Relaxed structures from a DFT study of gaseous MoO3; name: molybdenum trioxide

They can include metastable forms and fragments. An ion may have rearranged or come apart. Learned potentials proposed many of the starting structures.

The cation of MoO3 (1 Mo and 3 O atoms, charge +1, doublet), relaxed in ωB97X-D3(BJ):
4
pbc="F F F"
Mo 0.114 -0.424 -0.207
O 0.274 1.104 -1.229
O 1.054 -0.201 1.12
O -1.442 -0.479 0.316

The anion of MoO3 (1 Mo and 3 O atoms, charge -1, doublet), relaxed in ωB97X-D3(BJ):
4
pbc="F F F"
Mo -0.067 0.17 0.121
O 0.338 0.994 -1.345
O 1.244 -0.387 1.102
O -1.515 -0.777 0.122
